Relaxed structures from a DFT study of these cases:
- Sn in place of one Ir atom in the top plane of the stepped Ir(211) surface
- Sn in place of one Ir atom 0.7 Å below the stepped Ir(211) surface
- Sn in place of one Ir atom 2.2 Å below the stepped Ir(211) surface
- Sn in place of one Ir atom 4.6 Å below the stepped Ir(211) surface

They can include metastable forms, forms that only their symmetry keeps from distorting, and reference structures, such as a clean host or a free molecule. Many lattices were held, and may come from another functional. Learned potentials proposed many of the starting structures, and made any amorphous part.

A slab (55 Ir and 1 Sn atoms), relaxed in rev-vdW-DF2 with the first 16 atoms held:
56
Lattice="8.6346 0 0 -1.7269 8.4602 0 0 0 23.7" pbc="T T F"
Ir 4.317 1.762 5.5
Ir 6.044 3.878 5.5
Ir -0.864 5.993 5.5
Ir 0.864 8.108 5.5
Ir 6.908 1.41 6.288
Ir 0 3.525 6.288
Ir 1.727 5.64 6.288
Ir 3.454 7.755 6.288
Ir 0.864 1.058 7.076
Ir 2.59 3.173 7.076
Ir 4.317 5.288 7.076
Ir 6.044 7.403 7.076
Ir 3.454 0.705 7.865
Ir 5.181 2.82 7.865
Ir 6.908 4.935 7.865
Ir 0 7.05 7.865
Ir 6.06 0.333 8.625
Ir 7.789 2.449 8.628
Ir 0.885 4.569 8.627
Ir 2.612 6.685 8.625
Ir 1.739 2.105 9.432
Ir 3.468 4.218 9.43
Ir 5.19 6.338 9.434
Ir -1.713 8.448 9.43
Ir 4.327 1.755 10.203
Ir 6.049 3.87 10.2
Ir -0.855 5.989 10.2
Ir 0.873 8.1 10.203
Ir 6.921 1.407 10.966
Ir 0.002 3.523 10.983
Ir 1.733 5.628 10.966
Ir 3.458 7.752 10.991
Ir 0.866 1.057 11.789
Ir 2.592 3.17 11.789
Ir 4.318 5.289 11.789
Ir 6.043 7.402 11.789
Ir 5.176 2.82 12.539
Ir 6.912 4.931 12.532
Ir -0.001 7.055 12.539
Ir 3.456 0.703 12.56
Ir 6.065 0.326 13.342
Ir 7.784 2.441 13.318
Ir 0.892 4.575 13.318
Ir 2.62 6.682 13.342
Ir 1.741 2.104 14.211
Ir 3.466 4.232 14.187
Ir 5.215 6.317 14.156
Ir 6.909 8.449 14.187
Ir 4.3 1.786 14.849
Ir 0.837 8.12 14.849
Ir 6.031 3.87 14.853
Ir -0.858 6.007 14.853
Ir 6.896 1.512 15.593
Ir -0.067 3.58 15.568
Ir 1.625 5.632 15.593
Sn 3.509 7.711 15.971

A slab (55 Ir and 1 Sn atoms), relaxed in rev-vdW-DF2 with the first 16 atoms held:
56
Lattice="8.6346 0 0 -1.7269 8.4602 0 0 0 23.7" pbc="T T F"
Ir 4.317 1.762 5.5
Ir 6.044 3.878 5.5
Ir -0.864 5.993 5.5
Ir 0.864 8.108 5.5
Ir 6.908 1.41 6.288
Ir 0 3.525 6.288
Ir 1.727 5.64 6.288
Ir 3.454 7.755 6.288
Ir 0.864 1.058 7.076
Ir 2.59 3.173 7.076
Ir 4.317 5.288 7.076
Ir 6.044 7.403 7.076
Ir 3.454 0.705 7.865
Ir 5.181 2.82 7.865
Ir 6.908 4.935 7.865
Ir 0 7.05 7.865
Ir 6.061 0.339 8.626
Ir 7.793 2.449 8.619
Ir 0.886 4.565 8.624
Ir 2.613 6.681 8.619
Ir 1.741 2.102 9.43
Ir 3.47 4.219 9.431
Ir 5.191 6.34 9.427
Ir -1.72 8.452 9.427
Ir 4.324 1.758 10.213
Ir 6.056 3.878 10.194
Ir -0.865 5.994 10.208
Ir 0.866 8.096 10.194
Ir 6.911 1.405 10.974
Ir 0.007 3.522 10.975
Ir 1.732 5.634 10.975
Ir 3.46 7.753 10.974
Ir 0.87 1.052 11.788
Ir 2.601 3.164 11.796
Ir 4.325 5.283 11.788
Ir 6.051 7.397 11.787
Ir 6.899 4.934 12.533
Ir 0 7.059 12.533
Ir 3.469 0.716 12.571
Ir 5.174 2.804 12.571
Ir 6.058 0.342 13.311
Ir 7.781 2.443 13.325
Ir 0.884 4.566 13.322
Ir 2.617 6.694 13.325
Ir 1.708 2.108 14.158
Ir 3.458 4.251 14.158
Ir 5.198 6.33 14.194
Ir -1.708 8.448 14.194
Ir 6.101 3.909 14.869
Ir -0.867 5.996 14.869
Ir 0.845 8.046 14.869
Sn 4.107 1.936 15.528
Ir 6.827 1.439 15.562
Ir -0.036 3.579 15.583
Ir 1.667 5.665 15.583
Ir 3.409 7.83 15.562

A slab (55 Ir and 1 Sn atoms), relaxed in rev-vdW-DF2 with the first 16 atoms held:
56
Lattice="8.6346 0 0 -1.7269 8.4602 0 0 0 23.7" pbc="T T F"
Ir 4.317 1.762 5.5
Ir 6.044 3.878 5.5
Ir -0.864 5.993 5.5
Ir 0.864 8.108 5.5
Ir 6.908 1.41 6.288
Ir 0 3.525 6.288
Ir 1.727 5.64 6.288
Ir 3.454 7.755 6.288
Ir 0.864 1.058 7.076
Ir 2.59 3.173 7.076
Ir 4.317 5.288 7.076
Ir 6.044 7.403 7.076
Ir 3.454 0.705 7.865
Ir 5.181 2.82 7.865
Ir 6.908 4.935 7.865
Ir 0 7.05 7.865
Ir 6.062 0.337 8.625
Ir 7.795 2.456 8.61
Ir 0.884 4.566 8.627
Ir 2.606 6.677 8.611
Ir 1.738 2.103 9.436
Ir 3.468 4.221 9.436
Ir 5.195 6.336 9.43
Ir -1.715 8.448 9.43
Ir 4.332 1.75 10.213
Ir 6.05 3.872 10.206
Ir -0.845 5.977 10.195
Ir 0.87 8.103 10.206
Ir 6.94 1.43 10.952
Ir 0.015 3.522 10.984
Ir 1.732 5.625 10.984
Ir 3.44 7.719 10.952
Ir 0.848 1.05 11.795
Ir 2.597 3.167 11.795
Ir 4.321 5.304 11.795
Ir 6.076 7.377 11.792
Ir 3.422 0.717 12.546
Ir 5.163 2.849 12.546
Ir 6.905 4.935 12.545
Ir -0.001 7.052 12.545
Sn 6.071 0.33 13.336
Ir 7.825 2.476 13.347
Ir 0.893 4.558 13.343
Ir 2.592 6.642 13.348
Ir 1.749 2.093 14.213
Ir 3.48 4.213 14.213
Ir 5.213 6.271 14.261
Ir -1.649 8.443 14.262
Ir 4.31 1.768 14.917
Ir 6.056 3.846 14.881
Ir -0.853 5.984 14.862
Ir 0.896 8.102 14.881
Ir 6.891 1.461 15.618
Ir -0.037 3.564 15.598
Ir 1.68 5.668 15.598
Ir 3.4 7.761 15.618

A slab (55 Ir and 1 Sn atoms), relaxed in rev-vdW-DF2 with the first 16 atoms held:
56
Lattice="8.6346 0 0 -1.7269 8.4602 0 0 0 23.7" pbc="T T F"
Ir 4.317 1.762 5.5
Ir 6.044 3.878 5.5
Ir -0.864 5.993 5.5
Ir 0.864 8.108 5.5
Ir 6.908 1.41 6.288
Ir 0 3.525 6.288
Ir 1.727 5.64 6.288
Ir 3.454 7.755 6.288
Ir 0.864 1.058 7.076
Ir 2.59 3.173 7.076
Ir 4.317 5.288 7.076
Ir 6.044 7.403 7.076
Ir 3.454 0.705 7.865
Ir 5.181 2.82 7.865
Ir 6.908 4.935 7.865
Ir 0 7.05 7.865
Ir 6.065 0.338 8.625
Ir 7.789 2.45 8.625
Ir 0.874 4.553 8.607
Ir 2.622 6.693 8.607
Ir 1.733 2.123 9.441
Ir 3.487 4.203 9.418
Ir 5.174 6.337 9.441
Ir -1.72 8.454 9.443
Ir 4.323 1.755 10.214
Ir 6.053 3.874 10.214
Ir -0.893 5.993 10.205
Ir 0.858 8.137 10.205
Ir 6.916 1.403 11.006
Ir -0.027 3.472 10.999
Sn 1.728 5.639 11.005
Ir 3.501 7.792 10.999
Ir 0.87 1.053 11.817
Ir 2.612 3.135 11.83
Ir 4.358 5.274 11.829
Ir 6.051 7.398 11.817
Ir 3.455 0.684 12.569
Ir 5.181 2.82 12.56
Ir 6.929 4.939 12.569
Ir -0.033 7.078 12.6
Ir 6.076 0.333 13.358
Ir 7.797 2.441 13.357
Ir 0.884 4.552 13.403
Ir 2.625 6.684 13.403
Ir 1.75 2.095 14.233
Ir 3.47 4.218 14.23
Ir 5.205 6.328 14.232
Ir -1.72 8.456 14.245
Ir 4.325 1.762 14.885
Ir 6.047 3.87 14.885
Ir -0.857 5.987 14.912
Ir 0.871 8.103 14.912
Ir 6.855 1.454 15.623
Ir -0.077 3.544 15.619
Ir 1.672 5.686 15.627
Ir 3.421 7.828 15.619
